Relaxed structures: P63/mmc Ti2GaC(0001) on Fm-3m Al(111)

16 cells of Ti2GaC(0001) on 19 of Al(111), with [2-1-10] along [2-53]; the film is strained by +0.0% and +0.0% in the plane and +0.2% along its normal. The learned potential PET-MAD placed the film on the substrate, for up to three pairs of terminations. DFT then relaxed up to 6 Å on each side of the interface, with the rest of the substrate held and the rest of the film rigid, and the same atoms of each slab alone.

The interface (114 Al, 32 C, 32 Ga and 64 Ti atoms), relaxed in r2SCAN+rVV10:
242
Lattice="-1.4063 -12.1793 0 9.8444 -7.3076 0 0 0 38.4" pbc="T T F"
Al 5.624 -16.248 6.771
Al 8.436 -16.248 6.771
Al 1.405 -13.812 6.771
Al 4.217 -13.812 6.771
Al 7.03 -13.812 6.771
Al -0.002 -11.376 6.771
Al 2.811 -11.376 6.771
Al 5.624 -11.376 6.771
Al 8.436 -11.376 6.771
Al 1.405 -8.941 6.771
Al 4.217 -8.941 6.771
Al 7.03 -8.941 6.771
Al -0.002 -6.505 6.771
Al 2.811 -6.505 6.771
Al 5.624 -6.505 6.771
Al 8.436 -6.505 6.771
Al 1.405 -4.069 6.771
Al 4.217 -4.069 6.771
Al -0.002 -1.633 6.771
Al 8.44 -17.867 9.089
Al 4.221 -15.431 9.089
Al 7.033 -15.431 9.089
Al 0.002 -12.995 9.089
Al 2.814 -12.995 9.089
Al 5.627 -12.995 9.089
Al 8.44 -12.995 9.089
Al 1.408 -10.559 9.089
Al 4.221 -10.559 9.089
Al 7.033 -10.559 9.089
Al 0.002 -8.124 9.089
Al 2.814 -8.124 9.089
Al 5.627 -8.124 9.089
Al 8.44 -8.124 9.089
Al 1.408 -5.688 9.089
Al 4.221 -5.688 9.089
Al 7.033 -5.688 9.089
Al 0.002 -3.252 9.089
Al 2.814 -3.252 9.089
Al 7.032 -17.051 11.385
Al 2.813 -14.615 11.385
Al 5.625 -14.615 11.385
Al 8.438 -14.615 11.385
Al 1.406 -12.179 11.385
Al 4.219 -12.179 11.385
Al 7.032 -12.179 11.385
Al 0 -9.744 11.385
Al 2.813 -9.743 11.385
Al 5.625 -9.743 11.385
Al 8.438 -9.743 11.385
Al 1.406 -7.308 11.385
Al 4.219 -7.308 11.385
Al 7.032 -7.308 11.385
Al 0 -4.872 11.385
Al 2.813 -4.872 11.385
Al 5.625 -4.872 11.385
Al 1.406 -2.436 11.385
Al 0 0 11.385
Al 5.625 -16.239 13.682
Al 8.438 -16.239 13.682
Al 1.406 -13.803 13.682
Al 4.219 -13.803 13.682
Al 7.032 -13.803 13.682
Al 0 -11.367 13.682
Al 2.813 -11.367 13.682
Al 5.625 -11.367 13.682
Al 8.438 -11.367 13.682
Al 1.406 -8.931 13.682
Al 4.219 -8.931 13.682
Al 7.032 -8.931 13.682
Al 0 -6.496 13.682
Al 2.813 -6.496 13.682
Al 5.625 -6.496 13.682
Al 8.438 -6.496 13.682
Al 1.406 -4.06 13.682
Al 4.219 -4.06 13.682
Al 0 -1.624 13.682
Al 1.366 -5.709 15.928
Al 4.225 -5.724 15.928
Al 2.799 -3.229 15.929
Al 8.422 -17.875 15.963
Al 4.202 -15.443 15.988
Al 7.011 -15.422 15.975
Al -0.034 -13.012 16.006
Al 2.8 -13.006 15.986
Al 5.59 -13.013 15.957
Al 8.42 -13.015 15.99
Al 1.406 -10.586 15.979
Al 7.034 -10.583 15.955
Al 4.202 -10.548 15.957
Al -0.009 -8.146 16.009
Al 2.794 -8.13 15.99
Al 5.61 -8.132 15.988
Al 8.41 -8.14 15.974
Al 7.024 -5.691 16.009
Al -0.019 -3.262 15.991
Al 2.796 -4.886 17.973
Al 7.188 -16.822 18.241
Al 6.905 -12.354 18.218
Al 4.102 -12.007 18.21
Al 5.803 -9.754 18.197
Al 2.836 -14.726 18.342
Al 1.4 -12.319 18.349
Al 0.095 -10.021 18.254
Al 1.3 -7.263 18.347
Al 4.108 -7.296 18.341
Al 9.54 -7.289 18.255
Al 5.611 -4.977 18.345
Al 0.049 -4.79 18.34
Al 1.492 -2.396 18.338
Al 5.486 -14.604 18.36
Al 8.536 -14.536 18.351
Al 8.467 -9.872 18.361
Al 2.881 -9.64 18.357
Al 6.891 -7.251 18.353
Ti 7.027 -14.607 20.649
Ti 2.104 -10.946 20.646
Ti 7.743 -8.509 20.647
Ti 2.814 -4.855 20.63
Ti 6.646 -17.709 20.654
Ti 4.221 -15.783 20.667
Ti 1.727 -13.974 20.681
Ti 4.605 -12.841 20.656
Ti -0.633 -12.163 20.653
Ti 7.425 -11.499 20.657
Ti 4.851 -9.722 20.654
Ti -0.386 -9.056 20.651
Ti 2.489 -7.926 20.666
Ti 5.302 -6.668 20.681
Ti 0.001 -6.114 20.683
Ti 0.314 -3.047 20.665
C 8.438 -17.847 21.765
C 5.978 -16.035 21.791
C 8.774 -14.798 21.833
C 3.506 -14.192 21.817
C 6.35 -12.966 21.787
C 1.067 -12.359 21.832
C 9.145 -11.77 21.818
C 3.868 -11.175 21.784
C 6.659 -9.919 21.783
C 1.395 -9.318 21.789
C 9.503 -8.705 21.79
C 4.225 -8.098 21.816
C 7.033 -6.903 21.832
C 1.769 -6.282 21.791
C 4.569 -5.049 21.791
C 2.099 -3.239 21.789
Ti 7.724 -16.236 22.934
Ti 5.283 -14.398 22.945
Ti 8.079 -13.174 22.946
Ti 2.82 -12.564 22.945
Ti 5.625 -11.351 22.922
Ti 0.345 -10.727 22.933
Ti 8.432 -10.124 22.943
Ti 3.158 -9.535 22.942
Ti 5.976 -8.315 22.944
Ti 0.711 -7.7 22.948
Ti 8.805 -7.09 22.935
Ti 3.516 -6.473 22.939
Ti 6.325 -5.254 22.946
Ti 1.06 -4.657 22.938
Ti 3.861 -3.438 22.939
Ti 1.4 -1.614 22.946
Ga 6.68 -17.645 25.12
Ga 4.219 -15.819 25.12
Ga 7.032 -14.601 25.12
Ga 1.758 -13.992 25.12
Ga 4.571 -12.774 25.12
Ga -0.703 -12.165 25.12
Ga 7.383 -11.556 25.12
Ga 2.11 -10.947 25.12
Ga 4.922 -9.729 25.12
Ga -0.352 -9.12 25.12
Ga 7.735 -8.511 25.12
Ga 2.461 -7.902 25.12
Ga 5.274 -6.684 25.12
Ga 0 -6.075 25.12
Ga 2.813 -4.857 25.12
Ga 0.352 -3.03 25.12
Ti 7.732 -16.226 27.277
Ti 5.271 -14.399 27.277
Ti 8.084 -13.181 27.277
Ti 2.81 -12.572 27.277
Ti 5.622 -11.354 27.277
Ti 0.349 -10.745 27.277
Ti 8.435 -10.136 27.277
Ti 3.161 -9.527 27.277
Ti 5.974 -8.309 27.277
Ti 0.7 -7.7 27.277
Ti 8.787 -7.091 27.277
Ti 3.513 -6.482 27.277
Ti 6.326 -5.264 27.277
Ti 1.052 -4.655 27.277
Ti 3.864 -3.438 27.277
Ti 1.403 -1.611 27.277
C 8.435 -17.851 28.418
C 5.974 -16.024 28.418
C 8.787 -14.806 28.418
C 3.513 -14.197 28.418
C 6.326 -12.979 28.418
C 1.052 -12.37 28.418
C 9.138 -11.761 28.418
C 3.865 -11.152 28.418
C 6.677 -9.934 28.418
C 1.403 -9.326 28.418
C 9.49 -8.716 28.418
C 4.216 -8.107 28.418
C 7.029 -6.89 28.418
C 1.755 -6.281 28.418
C 4.568 -5.063 28.418
C 2.107 -3.236 28.418
Ti 6.677 -17.647 29.573
Ti 4.216 -15.821 29.573
Ti 7.029 -14.603 29.573
Ti 1.755 -13.994 29.573
Ti 4.568 -12.776 29.573
Ti -0.706 -12.167 29.573
Ti 7.38 -11.558 29.573
Ti 2.107 -10.949 29.573
Ti 4.919 -9.731 29.573
Ti -0.354 -9.122 29.573
Ti 7.732 -8.513 29.573
Ti 2.458 -7.904 29.573
Ti 5.271 -6.686 29.573
Ti -0.003 -6.077 29.573
Ti 2.81 -4.859 29.573
Ti 0.349 -3.032 29.573
Ga 7.737 -16.227 31.7
Ga 5.276 -14.4 31.7
Ga 8.089 -13.182 31.7
Ga 2.815 -12.573 31.7
Ga 5.628 -11.355 31.7
Ga 0.354 -10.746 31.7
Ga 8.44 -10.137 31.7
Ga 3.167 -9.528 31.7
Ga 5.979 -8.31 31.7
Ga 0.705 -7.701 31.7
Ga 8.792 -7.093 31.7
Ga 3.518 -6.484 31.7
Ga 6.331 -5.266 31.7
Ga 1.057 -4.657 31.7
Ga 3.87 -3.439 31.7
Ga 1.409 -1.612 31.7

The strained slab of P63/mmc Ti2GaC(0001) alone (32 C, 32 Ga and 64 Ti atoms), relaxed in r2SCAN+rVV10:
128
Lattice="-1.4063 -12.1793 0 9.8444 -7.3076 0 0 0 25.6" pbc="T T F"
Ti 6.688 -17.641 7.271
Ti 4.227 -15.814 7.271
Ti 7.04 -14.596 7.271
Ti 1.766 -13.987 7.271
Ti 4.579 -12.769 7.271
Ti -0.695 -12.16 7.271
Ti 7.391 -11.551 7.271
Ti 2.118 -10.942 7.271
Ti 4.93 -9.724 7.271
Ti -0.343 -9.115 7.271
Ti 7.743 -8.506 7.271
Ti 2.469 -7.897 7.271
Ti 5.282 -6.68 7.271
Ti 0.008 -6.071 7.271
Ti 2.821 -4.853 7.271
Ti 0.36 -3.026 7.271
C 8.445 -17.841 8.391
C 5.984 -16.014 8.391
C 8.796 -14.796 8.391
C 3.523 -14.187 8.391
C 6.335 -12.969 8.391
C 1.062 -12.36 8.391
C 9.148 -11.751 8.391
C 3.874 -11.142 8.391
C 6.687 -9.924 8.391
C 1.413 -9.315 8.391
C 9.5 -8.706 8.391
C 4.226 -8.097 8.391
C 7.038 -6.879 8.391
C 1.765 -6.27 8.391
C 4.577 -5.053 8.391
C 2.116 -3.226 8.391
Ti 7.741 -16.216 9.556
Ti 5.28 -14.389 9.556
Ti 8.093 -13.171 9.556
Ti 2.819 -12.562 9.556
Ti 5.632 -11.344 9.556
Ti 0.358 -10.735 9.556
Ti 8.444 -10.126 9.556
Ti 3.171 -9.517 9.556
Ti 5.983 -8.3 9.556
Ti 0.71 -7.691 9.556
Ti 8.796 -7.082 9.556
Ti 3.522 -6.473 9.556
Ti 6.335 -5.255 9.556
Ti 1.061 -4.646 9.556
Ti 3.874 -3.428 9.556
Ti 1.413 -1.601 9.556
Ga 6.688 -17.637 11.736
Ga 4.227 -15.81 11.736
Ga 7.039 -14.592 11.736
Ga 1.766 -13.984 11.736
Ga 4.578 -12.766 11.736
Ga -0.695 -12.157 11.736
Ga 7.391 -11.548 11.736
Ga 2.117 -10.939 11.736
Ga 4.93 -9.721 11.736
Ga -0.344 -9.112 11.736
Ga 7.743 -8.503 11.736
Ga 2.469 -7.894 11.736
Ga 5.281 -6.676 11.736
Ga 0.008 -6.067 11.736
Ga 2.82 -4.849 11.736
Ga 0.359 -3.022 11.736
Ti 7.74 -16.218 13.893
Ti 5.279 -14.391 13.893
Ti 8.091 -13.173 13.893
Ti 2.817 -12.564 13.893
Ti 5.63 -11.346 13.893
Ti 0.356 -10.737 13.893
Ti 8.443 -10.128 13.893
Ti 3.169 -9.519 13.893
Ti 5.982 -8.301 13.893
Ti 0.708 -7.692 13.893
Ti 8.794 -7.083 13.893
Ti 3.521 -6.474 13.893
Ti 6.333 -5.256 13.893
Ti 1.06 -4.647 13.893
Ti 3.872 -3.429 13.893
Ti 1.411 -1.603 13.893
C 8.443 -17.843 15.033
C 5.982 -16.016 15.033
C 8.794 -14.798 15.033
C 3.521 -14.189 15.033
C 6.333 -12.971 15.033
C 1.059 -12.362 15.033
C 9.146 -11.753 15.033
C 3.872 -11.144 15.033
C 6.685 -9.926 15.033
C 1.411 -9.317 15.033
C 9.498 -8.708 15.033
C 4.224 -8.099 15.033
C 7.036 -6.881 15.033
C 1.763 -6.272 15.033
C 4.575 -5.054 15.033
C 2.114 -3.228 15.033
Ti 6.685 -17.639 16.189
Ti 4.224 -15.812 16.189
Ti 7.036 -14.594 16.189
Ti 1.763 -13.985 16.189
Ti 4.575 -12.767 16.189
Ti -0.698 -12.159 16.189
Ti 7.388 -11.55 16.189
Ti 2.114 -10.941 16.189
Ti 4.927 -9.723 16.189
Ti -0.347 -9.114 16.189
Ti 7.74 -8.505 16.189
Ti 2.466 -7.896 16.189
Ti 5.279 -6.678 16.189
Ti 0.005 -6.069 16.189
Ti 2.817 -4.851 16.189
Ti 0.356 -3.024 16.189
Ga 7.745 -16.219 18.315
Ga 5.284 -14.392 18.315
Ga 8.097 -13.174 18.315
Ga 2.823 -12.565 18.315
Ga 5.635 -11.347 18.315
Ga 0.362 -10.738 18.315
Ga 8.448 -10.129 18.315
Ga 3.174 -9.52 18.315
Ga 5.987 -8.302 18.315
Ga 0.713 -7.693 18.315
Ga 8.8 -7.084 18.315
Ga 3.526 -6.475 18.315
Ga 6.338 -5.257 18.315
Ga 1.065 -4.648 18.315
Ga 3.877 -3.43 18.315
Ga 1.416 -1.604 18.315
